Relaxed point defects in Al11O15N (P1)

Each is one defect in a periodic cell, named by the atoms that it adds and removes. Nearby atoms may have rearranged, and its site needn't be the most stable one. Unless it was free, the lattice is the bulk crystal's, which may come from another functional.

N in place of one Al atom (Al43N5O60, charge -2), loosely relaxed in r2SCAN:
108
Lattice="5.4005 -5.6626 -7.8687 5.4472 5.6216 -7.8683 11.1605 -0.0006 0.0033" pbc="T T T"
O 11.112 -0.041 -13.956
O 16.679 -0.051 -13.934
O 13.685 -0.049 -13.891
O 19.304 -0.114 -13.777
Al 18.014 1.313 -13.784
Al 11.047 -1.469 -12.948
Al 16.662 -1.453 -12.907
Al 13.923 -0.016 -12.136
O 12.539 1.331 -12.041
O 18.34 1.357 -12.02
O 9.595 -1.529 -11.874
O 15.118 -1.461 -11.865
Al 8.404 0.037 -11.912
O 18.052 -1.56 -11.801
O 12.506 -1.496 -11.849
O 15.026 1.336 -11.706
O 9.748 1.358 -11.699
Al 11.277 1.303 -10.721
O 14.015 3.061 -10.145
O 8.236 -2.816 -9.991
O 13.815 -2.823 -10.009
Al 17.99 -1.35 -9.959
N 8.246 -0.197 -10.008
O 8.303 2.854 -9.989
O 11.01 -2.848 -9.883
O 16.618 -2.769 -9.874
Al 12.342 -1.623 -9.94
Al 9.57 -1.463 -9.909
Al 15.227 -1.515 -9.901
N 13.697 -0.404 -9.899
Al 15.251 1.58 -9.912
O 11.034 -0.291 -9.836
O 16.483 -0.198 -9.78
N 13.431 0.829 -9.803
O 11.145 2.905 -9.841
O 16.571 2.996 -9.8
Al 8.286 1.312 -9.052
Al 8.294 -4.345 -9.002
Al 13.858 -4.317 -8.955
O 9.805 -4.305 -8.076
O 15.389 -4.252 -8.085
O 6.753 -1.476 -8.05
O 9.779 1.357 -8.114
O 15.492 1.429 -8.126
O 6.807 4.182 -8.055
O 12.331 -1.563 -8.031
O 9.738 -1.515 -7.97
O 15.298 -1.496 -7.97
O 9.805 4.154 -7.995
O 12.41 4.17 -8.041
O 15.363 4.246 -7.968
Al 5.413 -5.636 -7.876
O 6.795 -4.263 -7.936
O 12.378 -4.297 -7.903
Al 5.421 -2.889 -7.869
Al 16.567 0.008 -7.882
O 6.854 1.383 -7.923
Al 11.054 2.689 -7.851
Al 5.471 2.79 -7.875
Al 11.071 5.601 -7.862
Al 10.988 -2.948 -7.795
Al 11 -0.018 -7.837
O 12.247 1.315 -7.81
Al 8.225 -1.429 -6.955
Al 8.284 4.164 -7.002
Al 13.799 -1.434 -6.933
Al 13.862 4.138 -6.94
O 5.659 -2.889 -6.09
O 5.665 -0.03 -6.084
O 5.681 2.767 -6.079
Al 6.926 -4.257 -6.024
O 11.241 -2.957 -6.03
O 8.239 -2.876 -5.967
O 13.871 -2.876 -5.968
O 11.241 -0.102 -6.034
Al 12.546 1.338 -6.023
Al 6.956 1.371 -6.03
O 8.252 2.769 -5.951
O 11.229 2.777 -6.031
O 8.231 -0.011 -5.921
O 13.831 -0.041 -5.881
O 13.833 2.726 -5.919
Al 5.647 -1.471 -5.078
Al 11.271 -1.534 -5.035
Al 8.489 -2.837 -4.165
Al 8.476 2.754 -4.156
Al 2.973 -2.96 -4.144
O 9.769 -1.4 -4.079
Al 2.883 -0.028 -4.053
Al 8.494 0.028 -4.091
O 7.066 1.408 -4.11
O 12.66 1.368 -4.079
Al 2.879 2.741 -4.125
O 4.195 -1.487 -4.011
O 7.079 -1.472 -3.989
O 9.715 1.437 -3.975
O 12.691 -1.495 -3.949
O 4.116 1.374 -3.95
Al 11.198 1.398 -3.055
Al 5.598 1.321 -3.047
N 8.406 -0.058 -2.179
Al 1.471 -1.459 -2.094
Al 4.227 -1.442 -2.064
Al 7.119 -1.418 -2.063
Al 9.808 -1.269 -2.086
N 2.847 -0.173 -2.135
O 5.654 -0.161 -2.009
O 11.241 -0.08 -2.01

N in place of one Al atom (Al43N5O60, charge -4), loosely relaxed in r2SCAN:
108
Lattice="5.4005 -5.6626 -7.8687 5.4472 5.6216 -7.8683 11.1605 -0.0006 0.0033" pbc="T T T"
O 11.033 -0.087 -13.962
O 16.622 -0.053 -13.919
O 19.202 -0.099 -13.775
O 13.681 0.119 -13.827
Al 11.049 -1.517 -12.941
Al 16.633 -1.527 -12.927
Al 14.197 1.441 -12.485
O 15.772 2.236 -12.24
O 12.319 1.417 -12.033
O 9.553 -1.53 -11.899
Al 8.276 -0.035 -11.918
O 18.099 1.296 -11.927
O 15.279 -1.672 -11.844
O 12.397 -1.648 -11.837
O 18.085 -1.558 -11.82
O 9.513 1.353 -11.797
Al 16.403 1.345 -10.869
Al 11.021 1.375 -10.911
N 14.63 0.775 -10.836
Al 12.507 -1.371 -10.066
O 8.239 -2.83 -9.999
O 13.812 -2.779 -9.989
Al 15.244 -1.462 -10.024
N 8.263 -0.205 -10.003
O 8.255 2.827 -9.964
O 11.016 -2.787 -9.895
O 16.64 -2.816 -9.852
Al 6.906 -1.47 -9.91
Al 9.621 -1.448 -9.948
O 11.05 -0.171 -9.912
N 13.921 -0.187 -9.937
O 11.022 2.891 -9.853
O 16.705 -0.234 -9.793
O 16.638 2.901 -9.788
O 13.788 3.003 -9.7
Al 13.952 1.39 -9.062
Al 8.241 -4.347 -8.97
Al 13.842 -4.302 -9.009
Al 8.295 1.285 -8.985
O 12.388 -1.446 -8.173
O 9.783 -4.274 -8.103
O 15.336 -4.264 -8.072
O 9.822 1.34 -8.092
O 12.361 -4.324 -7.964
Al 11.036 -2.924 -8
O 6.792 -1.535 -8.021
O 9.746 -1.497 -8.015
O 15.312 -1.499 -7.975
O 15.411 1.363 -8.05
O 6.79 4.185 -8.014
O 9.727 4.178 -7.965
O 12.284 4.19 -8.004
O 6.728 -4.29 -7.93
Al 16.544 -2.906 -7.89
Al 11.025 -0.056 -7.866
Al 16.562 -0.04 -7.882
O 12.383 1.341 -7.936
O 6.818 1.354 -7.923
Al 11.015 2.724 -7.88
Al 16.586 2.743 -7.877
O 15.342 4.193 -7.943
Al 11.014 5.616 -7.871
Al 13.801 4.158 -6.975
Al 8.244 -1.516 -6.889
Al 13.759 -1.488 -6.943
Al 8.238 4.289 -6.878
O 11.408 -2.835 -6.31
O 5.565 -2.872 -6.104
O 11.252 -0.155 -6.081
O 5.635 -0.038 -6.099
O 5.64 2.726 -6.091
O 11.234 2.707 -6.087
Al 6.755 -4.272 -5.976
Al 12.501 -4.294 -5.995
O 8.202 -2.995 -5.985
Al 12.488 1.28 -6.008
Al 6.947 1.352 -6.009
O 13.79 2.718 -5.954
O 8.223 2.794 -5.97
O 13.846 -2.934 -5.933
O 13.81 -0.07 -5.893
O 8.214 -0.041 -5.939
Al 5.616 -1.462 -5.064
Al 11.062 -1.745 -4.974
Al 14.027 2.717 -4.151
Al 8.463 2.829 -4.161
Al 2.829 -2.931 -4.12
Al 2.833 -0.051 -4.057
Al 8.415 -0.019 -4.055
O 12.611 1.348 -4.089
O 7.037 1.395 -4.122
O 4.116 -1.506 -4.003
O 4.084 1.358 -3.953
O 9.62 1.441 -3.959
O 12.636 -1.565 -3.943
O 6.918 -1.279 -3.93
O 9.836 -1.096 -3.916
Al 5.595 1.344 -3.059
Al 11.099 1.322 -3.062
Al 1.422 -1.436 -2.054
Al 7.031 -1.404 -2.111
Al 9.692 -1.407 -2.128
N 2.786 -0.165 -2.139
N 8.344 -0.095 -2.116
Al 4.159 -1.42 -2.049
O 5.564 -0.136 -1.978
O 11.2 -0.125 -1.945
Al 11.116 -0.003 -0.027

N in place of one Al atom (Al43N5O60, charge -6), loosely relaxed in r2SCAN:
108
Lattice="5.4005 -5.6626 -7.8687 5.4472 5.6216 -7.8683 11.1605 -0.0006 0.0033" pbc="T T T"
O 10.867 -0.214 -14.168
O 13.507 0.1 -14.203
O 16.658 -0.069 -13.941
O 19.216 -0.056 -13.755
Al 12.141 0.999 -13.481
Al 16.563 -1.483 -12.908
Al 11.112 -1.434 -12.86
N 11.877 -0.038 -11.982
O 12.135 2.252 -12.01
O 9.508 -1.516 -11.864
Al 8.302 -0.034 -11.909
O 18.062 1.343 -11.94
O 15.182 -1.639 -11.843
O 18.046 -1.509 -11.831
O 9.464 1.375 -11.806
O 15.158 1.494 -11.753
O 12.14 -2.356 -11.617
Al 11.053 1.261 -11.028
Al 16.575 1.334 -10.882
Al 12.41 -0.925 -10.528
O 13.938 -2.892 -10.011
O 8.221 -2.813 -9.997
Al 15.118 -1.433 -9.995
N 8.229 -0.179 -9.993
O 8.305 2.828 -9.99
O 16.635 -2.736 -9.9
Al 6.869 -1.448 -9.946
Al 9.604 -1.447 -9.858
O 16.627 -0.178 -9.86
O 16.693 2.847 -9.858
O 13.85 2.854 -9.928
O 11.078 2.911 -9.797
O 10.858 -2.783 -9.695
N 13.816 -0.226 -9.714
O 10.957 -0.118 -9.685
Al 8.31 -4.373 -8.955
Al 13.867 -4.323 -8.999
Al 8.345 1.305 -8.977
Al 13.91 1.322 -8.944
O 6.696 -4.306 -8.255
O 15.375 -4.304 -8.143
O 6.784 -1.499 -8.075
O 6.811 4.079 -8.116
O 9.8 -4.277 -8.024
O 15.378 -1.528 -7.955
O 15.447 1.348 -8.032
O 9.821 1.39 -8.017
O 15.35 4.094 -8.037
O 9.79 4.172 -7.979
O 12.4 4.184 -8.01
Al 10.982 -5.636 -7.883
O 12.388 -4.289 -7.899
Al 16.616 -2.977 -7.938
Al 11.004 -2.875 -7.865
O 9.706 -1.445 -7.93
O 6.845 1.32 -7.912
O 12.409 1.398 -7.857
Al 11.042 2.744 -7.873
O 12.267 -1.49 -7.844
Al 5.434 -0.091 -7.832
Al 11.039 -0.049 -7.826
Al 5.483 2.718 -7.848
Al 13.822 -1.441 -6.999
Al 8.24 4.216 -6.958
Al 8.22 -1.416 -6.937
Al 13.884 4.2 -6.934
O 5.629 -3.073 -6.205
O 5.778 -0.219 -6.05
O 5.703 2.713 -6.069
O 11.269 2.759 -6.064
Al 12.491 -4.291 -5.983
O 11.202 -2.948 -6.039
O 13.796 -2.887 -5.95
O 8.358 0.022 -5.968
O 11.266 -0.012 -5.998
Al 7.003 1.305 -5.982
Al 12.546 1.367 -5.963
O 8.254 -2.76 -5.919
O 13.866 -0.032 -5.887
O 8.255 2.797 -5.92
O 13.845 2.76 -5.92
Al 11.247 -1.506 -5.066
Al 5.893 -1.791 -5.004
Al 2.892 -2.887 -4.16
Al 8.475 -2.934 -4.169
O 7.207 1.181 -4.15
Al 3.069 0.01 -4.08
Al 8.556 -0.029 -4.063
O 12.707 1.387 -4.06
Al 8.51 2.684 -4.089
Al 2.916 2.752 -4.101
O 4.252 -1.536 -4.031
O 9.808 -1.466 -3.989
O 12.694 -1.543 -3.969
O 9.794 1.333 -3.97
O 4.216 1.441 -3.958
O 7.225 -1.251 -3.907
Al 5.793 1.69 -3.132
Al 11.224 1.38 -2.986
N 2.897 -0.177 -2.187
Al 1.522 -1.45 -2.097
Al 9.788 -1.472 -2.07
Al 4.284 -1.409 -2.075
Al 7.087 -1.358 -2.067
N 8.494 -0.156 -2.09
O 11.245 -0.213 -2.067
O 5.681 -0.086 -1.982
Al 11.198 0.004 -0.139

N in place of one Al atom (Al43N5O60, charge +1, atomic moments summing to 0.8 μB), loosely relaxed in r2SCAN:
108
Lattice="5.4005 -5.6626 -7.8687 5.4472 5.6216 -7.8683 11.1605 -0.0006 0.0033" pbc="T T T"
O 11.099 -0.059 -13.953
O 13.664 -0.039 -13.876
O 16.647 -0.043 -13.933
O 19.235 -0.085 -13.77
Al 11.074 -1.484 -12.941
Al 16.661 -1.474 -12.929
Al 13.918 -0.005 -12.133
O 9.608 -1.51 -11.879
Al 8.339 -0.023 -11.937
O 12.531 1.309 -11.932
O 18.076 1.345 -11.942
O 18.079 -1.533 -11.819
O 12.563 -1.405 -11.773
O 15.136 -1.429 -11.823
O 15.097 1.307 -11.762
O 9.568 1.368 -11.801
Al 16.615 1.347 -10.889
Al 11.05 1.372 -10.858
O 13.856 2.956 -10.102
O 8.264 -2.806 -9.999
O 13.833 -2.697 -9.969
N 8.25 -0.177 -10.019
O 8.247 2.839 -10
O 11.048 -2.756 -9.873
O 16.657 -2.791 -9.877
Al 6.932 -1.468 -9.95
Al 12.402 -1.467 -9.899
Al 15.302 -1.536 -9.921
Al 9.616 -1.432 -9.922
O 11.086 -0.165 -9.864
O 16.633 -0.196 -9.862
O 11.054 2.893 -9.873
O 16.624 2.848 -9.841
N 13.982 -0.046 -9.694
Al 8.284 -4.338 -9
Al 13.847 -4.313 -8.98
N 14.155 0.955 -9.008
Al 8.271 1.314 -9.013
O 15.207 1.188 -8.232
O 9.798 -4.271 -8.097
O 15.371 -4.273 -8.095
O 9.736 1.381 -8.07
O 6.782 4.159 -8.065
O 6.787 -1.507 -8.043
O 9.747 -1.471 -7.976
O 12.369 -1.478 -8.049
O 15.341 -1.506 -7.991
O 6.702 1.353 -7.955
O 9.762 4.165 -7.999
O 12.351 4.173 -8.037
O 15.338 4.154 -7.996
O 6.781 -4.283 -7.935
O 12.365 -4.273 -7.923
Al 5.427 -2.943 -7.855
Al 5.497 -0.125 -7.884
Al 11.015 2.715 -7.852
Al 5.471 2.808 -7.902
Al 11.027 5.613 -7.875
Al 10.988 -2.914 -7.845
Al 10.965 0.023 -7.817
O 12.227 1.341 -7.822
Al 8.261 4.178 -6.995
Al 13.814 4.152 -6.952
Al 8.251 -1.459 -6.904
Al 13.808 -1.46 -6.912
O 5.643 -2.903 -6.07
O 11.226 -2.921 -6.064
O 5.614 -0.031 -6.1
O 5.617 2.743 -6.104
Al 6.921 -4.267 -6.01
Al 12.519 -4.301 -5.995
O 11.199 -0.059 -6.023
Al 12.509 1.347 -6.01
Al 6.903 1.364 -5.987
O 11.193 2.764 -6.031
O 8.224 -2.901 -5.906
O 13.809 -2.913 -5.937
O 8.189 -0.009 -5.906
O 13.808 -0.049 -5.887
O 13.818 2.727 -5.943
O 8.18 2.79 -5.93
Al 5.618 -1.467 -5.069
Al 11.221 -1.497 -5.058
Al 2.906 2.733 -4.155
Al 2.881 -2.906 -4.134
Al 8.444 -2.881 -4.081
Al 2.89 0 -4.061
Al 8.46 0.009 -4.065
O 7.049 1.442 -4.079
O 12.654 1.373 -4.079
Al 8.469 2.761 -4.141
O 4.146 -1.488 -4.018
O 7.038 -1.461 -3.981
O 9.741 -1.464 -4.036
O 12.641 -1.532 -3.951
O 4.129 1.386 -3.949
O 9.683 1.435 -3.93
Al 11.188 1.345 -3.044
Al 5.59 1.362 -3.003
N 8.387 -0.102 -2.16
Al 1.464 -1.415 -2.091
Al 4.192 -1.421 -2.066
Al 7.047 -1.425 -2.065
Al 9.731 -1.408 -2.079
N 2.821 -0.157 -2.15
O 11.195 -0.165 -2.012
O 5.619 -0.147 -2.001
Al 11.147 0.002 -0.014

N in place of one Al atom (Al43N5O60, charge -1, atomic moments summing to 0.7 μB), loosely relaxed in r2SCAN:
108
Lattice="5.4005 -5.6626 -7.8687 5.4472 5.6216 -7.8683 11.1605 -0.0006 0.0033" pbc="T T T"
O 16.654 -0.055 -13.95
O 11.113 -0.037 -13.946
O 13.679 -0.042 -13.903
O 19.27 -0.115 -13.798
Al 17.986 1.313 -13.805
Al 11.052 -1.463 -12.936
Al 16.666 -1.451 -12.915
Al 13.919 -0.03 -12.171
O 12.526 1.307 -11.986
O 18.27 1.359 -12.031
O 9.594 -1.518 -11.876
Al 8.333 0.028 -11.935
O 12.536 -1.457 -11.815
O 15.119 -1.451 -11.835
O 18.062 -1.544 -11.808
O 9.659 1.362 -11.783
O 15.021 1.294 -11.693
Al 11.116 1.33 -10.823
O 14.047 2.997 -10.138
O 8.236 -2.804 -9.995
O 13.819 -2.784 -9.989
Al 6.858 -1.371 -9.958
N 8.247 -0.183 -10.018
Al 15.524 1.545 -9.992
O 8.299 2.852 -9.997
O 11.014 -2.826 -9.891
O 16.637 -2.773 -9.875
Al 12.344 -1.606 -9.934
Al 15.261 -1.55 -9.902
Al 9.576 -1.448 -9.925
O 11.055 -0.246 -9.874
O 11.131 2.875 -9.867
N 13.752 -0.306 -9.812
O 16.494 -0.191 -9.804
O 16.626 2.996 -9.817
N 13.418 0.83 -9.607
Al 8.291 -4.338 -9.006
Al 13.858 -4.326 -8.953
Al 8.277 1.317 -9.045
O 15.523 1.42 -8.18
O 9.804 -4.3 -8.093
O 15.39 -4.25 -8.088
O 12.332 -1.536 -8.054
O 9.769 1.361 -8.107
O 12.4 4.146 -8.052
O 6.809 4.183 -8.05
O 6.756 -1.472 -8.046
O 9.736 -1.5 -7.979
O 15.303 -1.488 -7.984
O 9.8 4.147 -8.007
O 15.372 4.231 -7.968
Al 5.415 -5.636 -7.873
O 6.795 -4.259 -7.933
O 12.367 -4.293 -7.921
Al 5.427 -2.896 -7.859
Al 5.426 -0.001 -7.864
O 6.857 1.382 -7.908
Al 11.043 2.691 -7.851
Al 5.479 2.796 -7.852
Al 11.062 5.598 -7.881
Al 10.98 -2.943 -7.814
Al 10.971 -0.012 -7.818
O 12.231 1.305 -7.802
Al 13.856 4.131 -6.953
Al 8.286 4.164 -7.009
Al 8.228 -1.441 -6.937
Al 13.796 -1.43 -6.936
O 5.659 -2.887 -6.079
O 5.666 -0.026 -6.071
O 5.688 2.768 -6.061
Al 6.921 -4.255 -6.018
O 11.223 -2.948 -6.05
O 13.842 -2.876 -5.985
O 11.235 -0.098 -6.025
Al 12.542 1.339 -6.013
Al 6.964 1.37 -6.013
O 11.223 2.773 -6.029
O 8.237 -2.891 -5.941
O 8.234 -0.017 -5.905
O 13.833 -0.037 -5.888
O 13.835 2.722 -5.928
O 8.253 2.782 -5.936
Al 5.643 -1.468 -5.066
Al 11.266 -1.535 -5.039
Al 2.905 -2.946 -4.161
Al 8.486 -2.852 -4.136
O 9.773 -1.418 -4.067
Al 2.892 -0.022 -4.059
Al 8.501 0.017 -4.077
O 7.077 1.417 -4.092
O 12.667 1.372 -4.08
Al 2.893 2.741 -4.137
Al 8.485 2.747 -4.149
O 4.183 -1.492 -4.016
O 7.08 -1.488 -3.977
O 12.692 -1.496 -3.956
O 4.124 1.377 -3.95
O 9.717 1.436 -3.952
Al 5.599 1.32 -3.039
Al 11.211 1.385 -3.05
N 8.409 -0.083 -2.167
Al 1.486 -1.44 -2.092
Al 4.222 -1.441 -2.076
Al 7.123 -1.449 -2.064
Al 9.811 -1.291 -2.077
N 2.851 -0.165 -2.141
O 5.657 -0.174 -2.015
O 11.243 -0.091 -2.007

N in place of one Al atom (Al43N5O60, charge -3, atomic moments summing to 0.7 μB), loosely relaxed in r2SCAN:
108
Lattice="5.4005 -5.6626 -7.8687 5.4472 5.6216 -7.8683 11.1605 -0.0006 0.0033" pbc="T T T"
O 11.022 -0.088 -13.969
O 16.628 -0.058 -13.928
O 13.677 0.12 -13.859
O 19.207 -0.09 -13.771
Al 11.053 -1.513 -12.939
Al 16.635 -1.524 -12.922
Al 14.193 1.432 -12.601
O 15.735 2.206 -12.223
O 12.341 1.422 -12.048
O 9.558 -1.528 -11.897
Al 8.286 -0.03 -11.918
O 18.095 1.302 -11.929
O 12.409 -1.628 -11.834
O 15.275 -1.624 -11.823
O 18.086 -1.555 -11.821
O 9.521 1.356 -11.803
N 14.612 0.662 -10.925
Al 11.034 1.378 -10.924
Al 16.452 1.37 -10.87
Al 12.483 -1.366 -10.063
O 8.239 -2.824 -9.993
O 13.815 -2.734 -9.974
Al 15.248 -1.479 -9.986
N 8.259 -0.197 -10.004
N 13.91 -0.083 -9.978
O 8.259 2.827 -9.966
O 11.027 -2.776 -9.892
O 16.64 -2.806 -9.851
Al 6.905 -1.462 -9.921
Al 9.617 -1.444 -9.949
O 11.053 -0.16 -9.909
O 11.035 2.879 -9.851
O 16.683 -0.215 -9.819
O 13.821 2.895 -9.769
O 16.64 2.888 -9.79
Al 8.241 -4.346 -8.966
Al 13.841 -4.308 -9.022
Al 8.299 1.29 -8.985
Al 13.897 1.399 -8.869
O 12.397 -1.416 -8.168
O 9.79 -4.279 -8.109
O 15.332 -4.262 -8.086
O 9.818 1.339 -8.081
O 12.366 -4.321 -7.97
Al 11.03 -2.927 -7.996
O 6.775 -1.512 -8.03
O 9.746 -1.494 -8.014
O 15.298 -1.478 -8
O 15.427 1.357 -8.038
O 6.786 4.177 -8.017
O 9.738 4.172 -7.97
O 12.306 4.157 -8.013
O 15.332 4.174 -7.952
O 6.714 -4.286 -7.938
Al 16.539 -2.903 -7.899
Al 5.431 -0.041 -7.88
O 12.365 1.332 -7.894
O 6.819 1.354 -7.92
Al 5.442 2.749 -7.872
Al 10.997 2.726 -7.862
Al 11 -0.062 -7.845
Al 13.806 4.165 -6.957
Al 8.236 -1.498 -6.9
Al 13.758 -1.487 -6.93
Al 8.241 4.283 -6.897
O 11.396 -2.845 -6.301
O 5.552 -2.863 -6.113
O 11.241 -0.161 -6.063
O 5.638 -0.033 -6.094
O 5.646 2.727 -6.084
O 11.219 2.705 -6.069
Al 6.726 -4.268 -5.993
Al 12.512 -4.294 -6.006
O 8.191 -2.994 -6.032
Al 12.461 1.277 -5.968
Al 6.952 1.356 -5.997
O 13.784 2.713 -5.951
O 8.228 2.801 -5.967
O 13.845 -2.934 -5.934
O 13.803 -0.064 -5.889
O 8.217 -0.036 -5.933
Al 5.617 -1.457 -5.063
Al 11.066 -1.735 -4.978
Al 8.466 2.843 -4.164
Al 2.837 -2.926 -4.12
Al 2.842 -0.048 -4.05
O 12.61 1.347 -4.075
O 7.045 1.403 -4.105
Al 2.873 2.721 -4.149
O 4.12 -1.503 -4.003
Al 8.415 -0.023 -4.049
O 12.633 -1.57 -3.942
O 6.926 -1.291 -3.936
O 9.836 -1.108 -3.918
O 4.088 1.36 -3.949
O 9.618 1.454 -3.929
Al 5.595 1.341 -3.05
Al 11.102 1.318 -3.046
Al 1.43 -1.436 -2.055
Al 4.166 -1.421 -2.053
Al 7.043 -1.446 -2.122
Al 9.701 -1.43 -2.132
N 2.79 -0.165 -2.134
N 8.348 -0.129 -2.104
O 5.576 -0.147 -1.977
O 11.199 -0.137 -1.946
Al 5.579 -0.01 -0.018
Al 11.107 -0.008 -0.036

N in place of one Al atom (Al43N5O60, charge -5, atomic moments summing to 0.8 μB), loosely relaxed in r2SCAN:
108
Lattice="5.4005 -5.6626 -7.8687 5.4472 5.6216 -7.8683 11.1605 -0.0006 0.0033" pbc="T T T"
O 10.888 -0.16 -14.145
O 16.678 -0.061 -13.961
O 13.516 -0.021 -14.017
O 19.234 -0.045 -13.757
Al 12.184 1.037 -13.517
Al 11.119 -1.452 -12.931
Al 16.579 -1.463 -12.911
Al 14.051 2.571 -12.098
O 9.537 -1.49 -11.869
N 11.773 -0.076 -11.873
Al 8.337 -0.004 -11.912
O 18.107 1.358 -11.941
O 12.427 1.898 -11.89
O 15.208 -1.676 -11.847
O 18.06 -1.503 -11.827
O 9.495 1.425 -11.785
O 15.286 1.428 -11.769
O 12.167 -2.341 -11.701
Al 11.046 1.301 -10.927
Al 16.658 1.331 -10.846
Al 12.367 -1.06 -10.395
O 13.913 -2.885 -10.027
O 8.234 -2.793 -9.985
Al 15.117 -1.435 -10.013
N 8.22 -0.166 -9.994
O 8.304 2.855 -9.982
O 16.645 -2.765 -9.882
Al 6.868 -1.456 -9.939
O 13.879 2.854 -9.92
O 16.705 2.868 -9.851
Al 9.593 -1.419 -9.843
N 13.805 -0.229 -9.769
O 16.637 -0.192 -9.845
O 11.066 2.9 -9.833
O 10.933 -2.712 -9.729
O 10.935 -0.097 -9.638
Al 8.3 -4.341 -8.958
Al 13.87 -4.331 -9.021
Al 8.345 1.319 -8.976
Al 13.897 1.315 -8.975
O 6.728 -4.297 -8.119
O 9.81 -4.263 -8.057
O 15.375 -4.292 -8.132
O 6.774 -1.509 -8.051
O 15.432 1.361 -8.066
O 6.811 4.114 -8.106
O 9.809 1.409 -8
O 15.353 4.128 -8.035
O 9.79 4.18 -7.988
O 12.394 4.176 -8.036
Al 10.997 -5.63 -7.902
O 12.397 -4.28 -7.919
Al 5.453 -2.961 -7.881
Al 11.022 -2.868 -7.866
O 9.708 -1.458 -7.927
O 12.277 -1.472 -7.865
O 15.368 -1.523 -7.944
Al 16.575 -0.066 -7.881
O 6.836 1.332 -7.935
O 12.404 1.398 -7.866
Al 5.471 2.728 -7.88
Al 11.042 2.752 -7.862
Al 11.023 -0.034 -7.801
Al 13.815 -1.43 -6.985
Al 8.252 4.18 -6.952
Al 8.22 -1.483 -6.933
Al 13.874 4.21 -6.945
O 5.657 -2.998 -6.088
O 5.696 -0.111 -6.097
O 5.697 2.725 -6.109
O 11.274 2.771 -6.062
Al 12.503 -4.288 -5.99
O 8.302 -2.865 -5.96
O 11.221 -2.936 -6.049
O 8.298 -0.043 -5.967
O 11.255 -0.008 -5.991
Al 6.997 1.317 -6.012
Al 12.55 1.382 -5.973
O 8.267 2.731 -5.951
O 13.803 -2.875 -5.946
O 13.85 -0.018 -5.881
O 13.85 2.773 -5.929
Al 5.74 -1.564 -5.068
Al 11.243 -1.502 -5.064
Al 2.88 -2.867 -4.153
O 7.153 1.142 -4.167
Al 8.493 -0.081 -4.084
Al 3.019 0.05 -4.066
O 12.7 1.404 -4.068
Al 8.523 2.672 -4.121
Al 2.914 2.787 -4.117
O 4.21 -1.475 -4.036
O 9.777 -1.503 -4.008
O 12.675 -1.534 -3.96
O 7.107 -1.385 -3.952
O 9.755 1.297 -3.985
O 4.197 1.465 -3.951
Al 5.779 1.697 -3.156
Al 11.197 1.384 -3.019
N 2.87 -0.143 -2.176
Al 9.773 -1.469 -2.075
Al 1.515 -1.427 -2.089
Al 4.259 -1.38 -2.07
Al 7.073 -1.404 -2.098
N 8.457 -0.17 -2.133
O 11.236 -0.186 -2.059
O 5.668 -0.1 -1.99
Al 11.196 0.01 -0.131

Al in place of one O atom (Al45N4O59, charge +1), loosely relaxed in r2SCAN:
108
Lattice="5.4005 -5.6626 -7.8687 5.4472 5.6216 -7.8683 11.1605 -0.0006 0.0033" pbc="T T T"
O 16.665 -0.092 -13.943
O 11.082 -0.05 -13.941
O 13.66 -0.06 -13.792
O 19.237 -0.069 -13.753
Al 11.043 -1.465 -12.926
Al 16.629 -1.524 -12.933
O 12.508 1.391 -11.988
O 9.572 -1.527 -11.886
O 12.504 -1.514 -11.862
O 15.142 -1.502 -11.902
Al 8.311 -0.03 -11.92
Al 13.906 0.005 -11.949
O 18.066 1.344 -11.944
O 18.056 -1.558 -11.835
O 9.546 1.353 -11.816
O 15.126 1.398 -11.847
Al 11.04 1.36 -10.928
Al 16.595 1.36 -10.894
O 8.227 -2.841 -10.014
O 13.821 -2.796 -9.991
Al 6.865 -1.459 -9.956
Al 9.609 -1.475 -9.954
Al 12.476 -1.444 -9.961
N 8.245 -0.211 -10.025
N 13.82 -0.165 -10.042
O 13.84 2.843 -9.987
O 11.059 -2.758 -9.886
O 16.596 -2.759 -9.879
Al 15.189 -1.422 -9.934
O 11.061 -0.151 -9.896
O 16.612 -0.161 -9.89
O 8.262 2.772 -9.933
O 11.071 2.848 -9.851
O 16.625 2.871 -9.853
Al 8.258 -4.356 -8.988
Al 13.847 -4.327 -8.975
Al 13.893 1.305 -9.009
Al 8.257 1.167 -8.861
O 9.794 -4.306 -8.117
O 15.364 -4.278 -8.092
O 9.847 -1.561 -8.105
O 6.672 -1.524 -8.1
O 12.371 -1.479 -8.045
O 15.295 -1.47 -7.984
Al 11.083 -0.092 -7.984
O 15.369 1.347 -8.048
O 9.865 1.393 -7.958
O 6.774 4.14 -8.019
O 9.77 4.136 -7.968
O 12.374 4.132 -8.026
O 15.335 4.163 -7.972
O 6.772 -4.297 -7.938
O 12.357 -4.302 -7.922
Al 11 -2.948 -7.885
Al 16.557 -2.912 -7.875
Al 16.581 -0.036 -7.879
O 12.4 1.324 -7.913
O 6.72 1.383 -7.88
Al 16.569 2.725 -7.853
Al 11.094 2.756 -7.896
Al 11.012 5.602 -7.866
Al 16.596 5.619 -7.861
Al 8.244 -1.321 -7.127
Al 13.817 -1.493 -6.928
Al 8.248 4.179 -6.947
Al 13.844 4.188 -6.922
Al 9.282 0.868 -6.175
O 5.604 -2.936 -6.084
O 11.228 -2.908 -6.09
O 5.705 -0.099 -6.054
O 11.019 0 -6.082
O 11.181 2.668 -6.069
Al 6.933 -4.258 -6.03
Al 12.508 -4.306 -5.987
O 8.188 -2.771 -6.008
Al 12.558 1.362 -5.997
O 8.336 2.626 -5.968
O 5.644 2.761 -6.045
O 13.795 -2.92 -5.926
O 13.705 -0.085 -5.881
O 13.795 2.737 -5.935
Al 6.773 1.352 -5.844
Al 5.63 -1.541 -5.057
Al 11.197 -1.514 -5.053
Al 8.464 -2.859 -4.206
Al 2.861 -2.933 -4.116
O 12.622 1.35 -4.085
Al 2.878 2.725 -4.125
Al 8.431 2.766 -4.065
O 4.143 -1.52 -4.004
O 7.054 -1.494 -3.951
O 9.739 -1.485 -3.998
Al 2.853 -0.042 -4.033
Al 8.351 0.048 -3.966
O 4.083 1.349 -3.953
O 6.959 1.482 -3.962
O 12.626 -1.535 -3.941
O 9.734 1.459 -3.943
Al 11.194 1.37 -2.973
Al 5.508 1.36 -2.94
Al 7.045 -1.434 -2.06
Al 9.76 -1.423 -2.063
N 2.808 -0.192 -2.129
N 8.391 -0.15 -2.115
Al 1.457 -1.467 -2.04
Al 4.162 -1.467 -2.043
O 5.607 -0.193 -1.981
O 11.198 -0.165 -1.987
